Relaxed structures from a DFT study of the reaction HF* → F* + H* on Mo(110) precovered with 10.7 O per nm²

They can include metastable forms and reference structures, such as a clean host or a free molecule. Learned potentials proposed many of the starting structures, and made any amorphous part.

A slab (Mo64O12), relaxed in rev-vdW-DF2 with the first 32 atoms held:
76
Lattice="10.9074 0 0 -3.6358 10.2836 0 0 0 22.5" pbc="T T F"
Mo 0 0 6
Mo 2.727 0 6
Mo 5.454 0 6
Mo 8.181 0 6
Mo -0.909 2.571 6
Mo 1.818 2.571 6
Mo 4.545 2.571 6
Mo 7.272 2.571 6
Mo -1.818 5.142 6
Mo 0.909 5.142 6
Mo 3.636 5.142 6
Mo 6.363 5.142 6
Mo -2.727 7.713 6
Mo 0 7.713 6
Mo 2.727 7.713 6
Mo 5.454 7.713 6
Mo 0.909 1.285 8.226
Mo 3.636 1.285 8.226
Mo 6.363 1.285 8.226
Mo 9.089 1.285 8.226
Mo 0 3.856 8.226
Mo 2.727 3.856 8.226
Mo 5.454 3.856 8.226
Mo 8.181 3.856 8.226
Mo -0.909 6.427 8.226
Mo 1.818 6.427 8.226
Mo 4.545 6.427 8.226
Mo 7.272 6.427 8.226
Mo -1.818 8.998 8.226
Mo 0.909 8.998 8.226
Mo 3.636 8.998 8.226
Mo 6.363 8.998 8.226
Mo 1.821 2.566 10.418
Mo 7.294 2.552 10.431
Mo 9.987 2.554 10.43
Mo 2.749 0.001 10.491
Mo 8.185 0.001 10.481
Mo 4.563 2.565 10.451
Mo -1.787 5.11 10.46
Mo 0.915 5.104 10.465
Mo 3.626 5.135 10.485
Mo 6.372 5.122 10.478
Mo -2.686 7.687 10.501
Mo 0.04 7.688 10.494
Mo 2.748 7.701 10.481
Mo 5.47 7.706 10.479
Mo -3.614 10.28 10.486
Mo 1.836 10.277 10.474
Mo 0.079 3.755 12.618
Mo 5.502 3.827 12.57
Mo 7.407 6.412 12.644
Mo 9.072 1.228 12.652
Mo 0.847 1.262 12.67
Mo 3.551 1.256 12.666
Mo 6.306 1.274 12.743
Mo 2.791 3.802 12.676
Mo 8.245 3.793 12.711
Mo 1.956 6.471 12.719
Mo -1.732 8.913 12.737
Mo 0.987 8.942 12.737
Mo 3.728 8.962 12.715
Mo 6.439 8.956 12.732
Mo -0.732 6.407 12.775
Mo 4.755 6.419 12.802
O 1.307 4.849 13.786
O 4.182 4.781 13.824
O 8.758 5.426 13.843
O 2.163 0.338 13.864
O 4.876 0.357 13.88
O 7.677 0.355 13.881
O 10.392 0.35 13.878
O 6.787 2.962 13.861
O 2.326 7.999 13.926
O 5.048 8.008 13.938
O 7.73 7.98 13.897
O -0.412 8.011 13.954
